Relaxed structures: Fm-3m MgO(100) on P-3m1 Ge2Sb2Te5(0001)

9 cells of MgO(100) on 5 of Ge2Sb2Te5(0001), with [001] along [11-20]; the film is strained by +1.4% and −2.4% in the plane and +0.6% along its normal. The learned potential PET-MAD placed the film on the substrate, for up to three pairs of terminations. DFT then relaxed up to 6 Å on each side of the interface, with the rest of the substrate held and the rest of the film rigid, and the same atoms of each slab alone.

The strained slab of Fm-3m MgO(100) alone (81 Mg and 81 O atoms), relaxed in r2SCAN+rVV10:
162
Lattice="4.2433 0 0 -2.1216 18.3739 0 0 0 30.24" pbc="T T F"
O 1.088 0.734 6.668
Mg 3.209 0.734 6.708
Mg 1.088 2.775 6.708
O 3.209 2.775 6.668
O 1.088 4.817 6.668
Mg 3.209 4.817 6.708
Mg 1.088 6.858 6.708
O 3.209 6.858 6.668
O 1.088 8.9 6.668
Mg 3.209 8.9 6.708
O -1.034 10.941 6.668
Mg 1.088 10.941 6.708
Mg -1.034 12.983 6.708
O 1.088 12.983 6.668
O -1.034 15.024 6.668
Mg 1.088 15.024 6.708
Mg -1.034 17.066 6.708
O 1.088 17.066 6.668
Mg 1.088 0.734 8.795
O 3.209 0.734 8.802
O 1.088 2.775 8.802
Mg 3.209 2.775 8.795
Mg 1.088 4.817 8.795
O 3.209 4.817 8.802
O 1.088 6.858 8.802
Mg 3.209 6.858 8.795
Mg 1.088 8.9 8.795
O 3.209 8.9 8.802
Mg -1.034 10.941 8.795
O 1.088 10.941 8.802
O -1.034 12.983 8.802
Mg 1.088 12.983 8.795
Mg -1.034 15.024 8.795
O 1.088 15.024 8.802
O -1.034 17.066 8.802
Mg 1.088 17.066 8.795
O 1.088 0.734 10.908
Mg 3.209 0.734 10.908
Mg 1.088 2.775 10.908
O 3.209 2.775 10.908
O 1.088 4.817 10.908
Mg 3.209 4.817 10.908
Mg 1.088 6.858 10.908
O 3.209 6.858 10.908
O 1.088 8.9 10.908
Mg 3.209 8.9 10.908
O -1.034 10.941 10.908
Mg 1.088 10.941 10.908
Mg -1.034 12.983 10.908
O 1.088 12.983 10.908
O -1.034 15.024 10.908
Mg 1.088 15.024 10.908
Mg -1.034 17.066 10.908
O 1.088 17.066 10.908
Mg 1.088 0.734 13.016
O 3.209 0.734 13.016
O 1.088 2.776 13.016
Mg 3.209 2.776 13.016
Mg 1.088 4.817 13.016
O 3.209 4.817 13.016
O 1.088 6.859 13.016
Mg 3.209 6.859 13.016
Mg 1.088 8.9 13.016
O 3.209 8.9 13.016
Mg -1.034 10.942 13.016
O 1.088 10.942 13.016
O -1.034 12.983 13.016
Mg 1.088 12.983 13.016
Mg -1.034 15.025 13.016
O 1.088 15.025 13.016
O -1.034 17.066 13.016
Mg 1.088 17.066 13.016
O 1.088 0.734 15.12
Mg 3.209 0.734 15.12
Mg 1.088 2.776 15.12
O 3.209 2.776 15.12
O 1.088 4.817 15.12
Mg 3.209 4.817 15.12
Mg 1.088 6.859 15.12
O 3.209 6.859 15.12
O 1.088 8.9 15.12
Mg 3.209 8.9 15.12
O -1.034 10.942 15.12
Mg 1.088 10.942 15.12
Mg -1.034 12.983 15.12
O 1.088 12.983 15.12
O -1.034 15.025 15.12
Mg 1.088 15.025 15.12
Mg -1.034 17.066 15.12
O 1.088 17.066 15.12
Mg 1.088 0.734 17.224
O 3.209 0.734 17.224
O 1.088 2.776 17.224
Mg 3.209 2.776 17.224
Mg 1.088 4.817 17.224
O 3.209 4.817 17.224
O 1.088 6.859 17.224
Mg 3.209 6.859 17.224
Mg 1.088 8.9 17.224
O 3.209 8.9 17.224
Mg -1.034 10.942 17.224
O 1.088 10.942 17.224
O -1.034 12.983 17.224
Mg 1.088 12.983 17.224
Mg -1.034 15.025 17.224
O 1.088 15.025 17.224
O -1.034 17.066 17.224
Mg 1.088 17.066 17.224
O 1.086 0.733 19.313
Mg 3.207 0.732 19.331
Mg 1.086 2.774 19.331
O 3.208 2.774 19.313
O 1.087 4.816 19.313
Mg 3.207 4.815 19.331
Mg 1.086 6.857 19.331
O 3.208 6.857 19.313
O 1.086 8.899 19.313
Mg 3.207 8.898 19.331
O -1.035 10.94 19.313
Mg 1.086 10.94 19.331
Mg -1.036 12.982 19.331
O 1.086 12.982 19.313
O -1.035 15.023 19.313
Mg 1.086 15.023 19.331
Mg -1.036 17.064 19.331
O 1.087 17.065 19.313
Mg 1.088 0.731 21.431
O 3.208 0.731 21.412
O 1.086 2.773 21.412
Mg 3.209 2.772 21.431
Mg 1.088 4.814 21.431
O 3.208 4.815 21.412
O 1.086 6.856 21.412
Mg 3.209 6.856 21.431
Mg 1.088 8.897 21.431
O 3.208 8.898 21.412
Mg -1.034 10.939 21.431
O 1.086 10.939 21.412
O -1.036 12.981 21.412
Mg 1.088 12.98 21.431
Mg -1.034 15.022 21.431
O 1.086 15.022 21.412
O -1.036 17.064 21.412
Mg 1.088 17.063 21.431
O 1.087 0.731 23.541
Mg 3.209 0.73 23.526
Mg 1.087 2.772 23.526
O 3.209 2.772 23.541
O 1.087 4.814 23.541
Mg 3.209 4.813 23.526
Mg 1.087 6.855 23.526
O 3.209 6.856 23.541
O 1.087 8.897 23.541
Mg 3.209 8.896 23.526
O -1.035 10.939 23.541
Mg 1.087 10.938 23.526
Mg -1.034 12.98 23.526
O 1.087 12.98 23.541
O -1.035 15.022 23.541
Mg 1.087 15.021 23.526
Mg -1.034 17.063 23.526
O 1.087 17.063 23.541
